Relaxed surfaces of Sr5Ge2N6 (C2/c)

Miller indices refer to the conventional cell with roughly a = 10.4 Å, b = 6.5 Å, c = 13.6 Å, beta = 100.2°. A slab's termination, or an adsorbate's site, needn't be the most stable one. Unless it was free, the lattice is the bulk crystal's, which may come from another functional.

A (110) slab (8 Ge, 24 N and 20 Sr atoms), relaxed in r2SCAN:
52
Lattice="6.139 0 0 -2.0186 13.4084 0 0 0 25.2786" pbc="T T F"
Sr 4.419 10.067 7.805
N 0.086 8.616 8.029
Sr 5.282 0.115 8.209
Ge 1.538 7.57 8.276
N 0.88 1.935 8.357
Sr 2.552 3.71 8.355
N 1.282 5.829 8.594
N -0.332 12.343 8.737
Sr 4.905 6.541 8.975
N 3.002 8.363 8.988
Ge 1.96 0.762 9.254
Sr 1.218 10.391 9.472
N 3.646 1.36 9.625
N 3.305 11.49 9.991
Sr 5.623 2.654 10.259
N 3.913 4.58 10.471
Ge -1.162 12.088 10.477
N 1.067 0.471 11.08
Sr 1.916 6.206 11.063
Sr 4.062 9.204 11.157
N -0.193 10.963 11.597
Sr 1.923 12.929 11.65
N -0.748 7.039 11.73
Sr 2.458 2.72 11.863
Ge 4.996 5.168 11.858
N 0.442 4.207 12.144
N 2.811 8.146 13.134
Ge 4.396 7.185 13.42
Sr 0.795 9.633 13.415
N 4.001 5.315 13.549
Sr -0.688 12.833 13.629
N 3.447 1.39 13.682
Sr 5.331 3.15 14.121
Sr 1.337 6.148 14.216
N 2.186 11.883 14.199
Ge 4.415 0.265 14.802
N -0.66 7.773 14.808
Sr 3.77 9.7 15.019
N -0.052 0.863 15.287
N -0.393 10.994 15.654
Sr 2.035 1.963 15.807
Ge 1.294 11.592 16.024
N 0.252 3.99 16.29
Sr 4.487 5.812 16.303
N 3.586 0.01 16.542
N 1.971 6.525 16.684
Sr 0.701 8.644 16.924
N 2.374 10.419 16.922
Ge 1.715 4.783 17.003
Sr 4.111 12.238 17.07
N 3.167 3.738 17.25
Sr 4.974 2.287 17.473

A (11-2) slab (12 Ge, 36 N and 30 Sr atoms), relaxed in r2SCAN:
78
Lattice="6.139 0 0 -2.8857 16.5667 0 0 0 28.0722" pbc="T T F"
Sr 3.132 14.06 7.944
Sr -0.335 5.861 8.165
N 0.245 3.329 8.383
Sr -1.352 10.633 8.381
N 2.033 11.839 8.446
N 5.481 0.282 8.463
Ge 0.582 1.588 8.675
N -0.849 13.457 8.779
Sr 3.963 2.831 8.903
N 0.456 8.886 8.879
Sr 0.298 15.821 8.876
N 3.615 5.355 9.168
Ge 1.569 10.261 9.411
Ge 0.752 12.825 9.522
N 1.929 1.219 9.907
Sr 2.19 7.294 10.028
N 1.786 14.211 10.224
N 3.14 9.739 10.309
Sr 1.467 3.957 10.569
N 0.324 11.337 10.642
N 0.067 6.055 10.666
Ge 4.513 5.328 10.797
Sr 3.895 12.429 10.899
Sr 3.239 16.063 10.921
Sr -0.921 8.533 11.124
N 4.342 3.559 11.557
N 3.493 6.215 12.205
Sr 2.782 1.203 12.362
Sr 1.853 10.239 12.516
Sr 1.018 13.966 12.676
N -1.499 15.018 12.854
Ge 3.437 4.47 13.032
N 4.859 0.121 13.144
N 1.773 3.709 13.174
Sr 0.502 5.972 13.335
N 3.071 12.272 13.328
N -0.025 8.659 13.474
Sr -0.335 2.557 13.554
Ge -1.995 13.586 14.041
Ge -2.625 16.118 14.032
Sr -1.399 10.579 14.519
N 4.43 4.477 14.598
N 1.334 0.865 14.744
Sr 3.903 7.164 14.737
N 2.632 9.428 14.898
N -0.455 13.016 14.929
Ge 0.968 8.666 15.041
N 3.018 14.686 15.219
Sr 0.502 15.737 15.396
Sr 2.552 2.898 15.556
Sr 1.623 11.933 15.71
N 0.912 6.922 15.867
N 0.063 9.577 16.515
Sr 5.326 4.603 16.948
Sr 0.51 0.708 17.174
Sr -1.719 13.64 17.151
Ge -0.108 7.809 17.275
N 4.081 1.799 17.43
N 4.338 7.082 17.406
Sr 2.938 9.179 17.503
N 1.265 3.398 17.763
N -0.266 15.492 17.848
Sr 2.215 5.843 18.044
N 2.476 11.917 18.166
Ge 3.653 0.312 18.551
Ge 2.836 2.876 18.661
N 0.789 7.781 18.904
N 3.949 4.25 19.193
Sr 0.442 10.306 19.17
Sr 1.222 13.882 19.196
N 2.368 16.246 19.293
Ge 3.823 11.548 19.397
N 2.372 1.298 19.626
N -1.076 12.855 19.61
Sr -0.382 2.503 19.691
N 4.16 9.808 19.689
Sr 4.74 7.276 19.907
Sr -1.613 15.644 20.128

A (11-1) slab (8 Ge, 24 N and 20 Sr atoms), relaxed in r2SCAN:
52
Lattice="6.139 0 0 0.6174 14.0136 0 0 0 26.2546" pbc="T T F"
Sr 3.094 3.716 7.682
N 1.052 2.444 8.224
Sr 5.432 0.508 8.846
N 3.988 5.557 9.038
Sr 2.139 7.428 9.172
N 5.598 8.433 9.503
Ge 2.036 1.621 9.557
N 3.761 2.272 9.622
N 2.339 13.784 9.744
Sr 5.782 3.688 9.791
Sr 0.601 10.712 9.777
Ge 5.113 6.671 10.019
N 2.695 9.779 10.357
N 0.544 5.909 10.718
Ge 4.333 9.047 10.848
Sr 3.74 12.092 11.117
Sr 2.6 4.539 11.156
N 5.913 13.375 11.201
N 1.113 2.018 11.315
Ge 0.845 0.101 11.43
N 3.919 7.287 11.505
N 5.384 10.136 11.914
Sr 1.336 8.249 12.141
Sr 3.907 1.291 12.205
N 2.419 13.503 12.896
Sr 5.392 5.634 13.008
Sr 6.636 11.758 13.247
N 3.47 3.888 13.359
Sr 1.365 2.087 14.05
Sr 4.553 9.142 14.114
N 0.506 7.256 14.34
N 1.971 10.104 14.749
Ge 4.427 3.277 14.824
N 4.159 1.36 14.94
N 6.115 4.017 15.054
Sr 2.149 5.299 15.137
Sr 3.289 12.853 15.099
Ge 1.556 8.344 15.406
N 5.345 11.483 15.536
N 3.194 7.612 15.897
Ge 0.777 10.721 16.236
N 3.55 3.607 16.51
Sr 5.289 6.679 16.478
Sr 6.246 13.703 16.463
N 1.511 1.106 16.632
Ge 3.236 1.757 16.697
N 6.43 8.958 16.751
Sr 3.75 9.963 17.083
N 1.901 11.834 17.216
Sr 5.979 2.87 17.409
N 4.22 0.934 18.031
Sr 2.795 13.676 18.573

A (112) slab (12 Ge, 36 N and 30 Sr atoms), relaxed in r2SCAN:
78
Lattice="6.139 0 0 -1.1516 18.1942 0 0 0 27.6156" pbc="T T F"
Sr 3.788 5.258 7.841
Sr 3.219 16.899 8.277
N 4.43 7.483 8.375
Sr 4.762 12.59 8.399
N 0.783 16.289 8.57
Sr 1.932 8.042 8.696
N 4.12 14.802 8.948
N 1.623 5.515 9.008
Ge 4.857 9.075 9.079
N 3.633 10.387 9.252
Ge -0.299 15.092 9.549
Sr 0.299 3.286 9.696
N 0.425 13.397 9.928
N 0.979 0.942 9.986
Ge 0.716 17.506 9.987
N 4.219 4.289 10.097
N 0.177 9.122 10.177
Sr 1.668 11.455 10.417
Ge 2.598 5.149 10.549
N 2.455 17.683 10.613
Sr 5.493 6.512 10.702
Sr 3.103 2.012 10.875
Sr 2.587 14.943 10.876
N -0.121 16.156 11.213
Sr 4.734 10.673 11.746
Sr 5.648 0.001 11.752
N 1.488 4.121 11.801
N 2.936 6.561 11.764
Sr 1.463 8.628 12.417
N 3.235 12.676 12.433
Sr 0.009 13.887 12.521
N 0.684 11.079 12.858
Ge 1.758 5.606 13.016
N 4.031 1.756 13.12
Sr 4.793 4.273 13.163
Sr 1.328 17.452 13.168
N 0.189 6.559 13.319
Ge 2.34 11.346 13.601
N 3.365 9.813 13.763
N 2.24 15.272 13.852
Ge 3.265 13.74 14.014
N 0.429 0.332 14.297
Sr 4.277 7.633 14.448
Sr 1.964 2.618 14.453
N 2.725 5.135 14.495
Ge 4.998 1.285 14.6
N 4.921 14.006 14.757
Sr -0.543 11.198 15.095
N 2.37 12.409 15.182
Sr 4.141 16.457 15.198
N 5.269 2.77 15.815
N 3.821 0.33 15.851
Sr 1.108 6.89 15.864
Sr 0.871 14.412 15.87
N -0.413 8.929 16.403
Sr 3.653 4.879 16.741
Sr 3.017 10.142 16.74
Sr 1.264 0.379 16.914
N 3.149 7.402 17.003
Ge 4.158 1.742 17.066
Sr 3.937 13.63 17.198
N -0.711 15.963 17.439
N 2.538 2.602 17.518
N -0.361 5.949 17.63
Ge 4.889 7.58 17.628
N 5.179 11.688 17.688
Sr 0.318 3.605 17.92
Ge -0.236 9.993 18.067
N 1.972 14.698 18.363
Ge 0.748 16.01 18.537
N 5.134 1.376 18.608
N 1.485 10.283 18.668
Sr 3.673 17.043 18.92
N 4.822 8.796 19.045
Sr 0.843 12.495 19.217
N 1.175 17.602 19.24
Sr 2.386 8.186 19.339
Sr 2.969 1.633 19.774
